Relaxed point defects in Mo2Si (I4/mcm)

Each is one defect in a periodic cell, named by the atoms that it adds and removes. Nearby atoms may have rearranged, and its site needn't be the most stable one. Unless it was free, the lattice is the bulk crystal's, which may come from another functional.

One interstitial P atom (Mo64PSi32), relaxed in r2SCAN with the lattice free:
97
Lattice="-11.8828 0 0 5.9414 5.8912 -9.8885 23.7656 -0.111 -19.8448" pbc="T T T"
Si 17.839 5.786 -28.505
P 21.459 5.786 -28.505
Si 23.851 5.786 -28.505
Mo 25.834 4.846 -27.28
Mo 19.791 4.83 -27.171
Si 23.868 5.774 -25.971
Mo 18.771 3.776 -24.77
Mo 24.719 3.751 -24.784
Mo 15.812 4.852 -24.803
Mo 21.745 4.888 -24.752
Si 14.873 2.83 -23.569
Si 20.814 2.851 -23.553
Si 11.904 5.78 -23.513
Si 17.841 5.807 -23.541
Mo 24.713 1.905 -22.352
Mo 18.777 1.931 -22.338
Mo 16.897 3.774 -22.324
Mo 22.84 3.768 -22.297
Mo 13.925 4.848 -22.307
Mo 19.865 4.877 -22.282
Si 14.881 2.844 -21.078
Si 20.787 2.856 -21.069
Si 17.826 5.798 -21.06
Si 11.898 5.814 -21.05
Mo 13.85 0.851 -19.951
Mo 10.952 1.923 -19.853
Mo 19.892 0.835 -19.842
Mo 16.844 1.842 -19.777
Mo 12.829 3.778 -19.825
Mo 18.727 3.759 -19.806
Mo 9.855 4.889 -19.83
Mo 15.805 4.869 -19.808
Si 8.917 2.874 -18.597
Si 14.842 2.869 -18.554
Si 5.949 5.842 -18.583
Si 11.866 5.842 -18.583
Mo 9.858 0.84 -17.383
Mo 10.967 3.796 -17.357
Mo 7.972 4.917 -17.358
Mo 13.915 4.963 -17.374
Mo 6.881 1.952 -17.334
Mo 12.821 1.97 -17.349
Mo 5.002 3.836 -17.32
Mo 15.977 1.141 -16.892
Si 11.878 -0.07 -16.124
Si 8.923 2.881 -16.131
Si 14.796 3.042 -16.046
Mo 8.021 0.851 -14.873
Mo 13.947 0.882 -14.853
Mo 10.955 1.936 -14.917
Mo 6.915 3.863 -14.873
Mo 9.853 4.936 -14.913
Mo 12.795 3.845 -14.846
Mo 3.914 4.987 -14.832
Mo 5.107 2.008 -14.713
Si 8.932 2.879 -13.672
Si 2.991 2.913 -13.605
Mo 11.049 3.784 -12.564
Mo 9.855 0.805 -12.445
Mo 3.912 0.856 -12.364
Mo 6.854 1.947 -12.431
Mo 12.856 1.929 -12.404
Mo 5.014 3.856 -12.361
Mo 2.08 4.941 -12.404
Mo 8.006 4.91 -12.424
Si 8.855 2.75 -11.231
Si 5.936 5.862 -11.153
Si 2.982 2.911 -11.146
Mo -1.847 4.651 -10.385
Mo -0.939 1.956 -9.957
Mo 7.973 0.829 -9.903
Mo 2.03 0.875 -9.919
Mo 5.026 1.996 -9.92
Mo 0.939 3.84 -9.943
Mo 6.879 3.822 -9.928
Mo 3.917 4.953 -9.894
Si -2.982 2.923 -8.723
Si 2.975 2.918 -8.68
Mo -2.02 0.923 -7.469
Mo -4.995 2.014 -7.452
Mo 0.903 2.033 -7.471
Mo -0.98 3.95 -7.5
Mo 3.914 0.904 -7.447
Mo 5.01 3.869 -7.424
Si 0.002 -0.006 -6.217
Si 5.956 -0.022 -6.227
Si -2.943 2.948 -6.199
Si 2.963 2.936 -6.208
Mo -3.899 0.944 -4.97
Mo 2.041 0.915 -4.995
Mo -6.867 2.024 -4.98
Mo -0.927 2.018 -4.953
Si -5.92 0.012 -3.764
Si 0.016 -0.015 -3.736
Mo -7.962 0.904 -2.526
Mo -2.012 0.94 -2.474
Si -5.839 0.018 -1.306
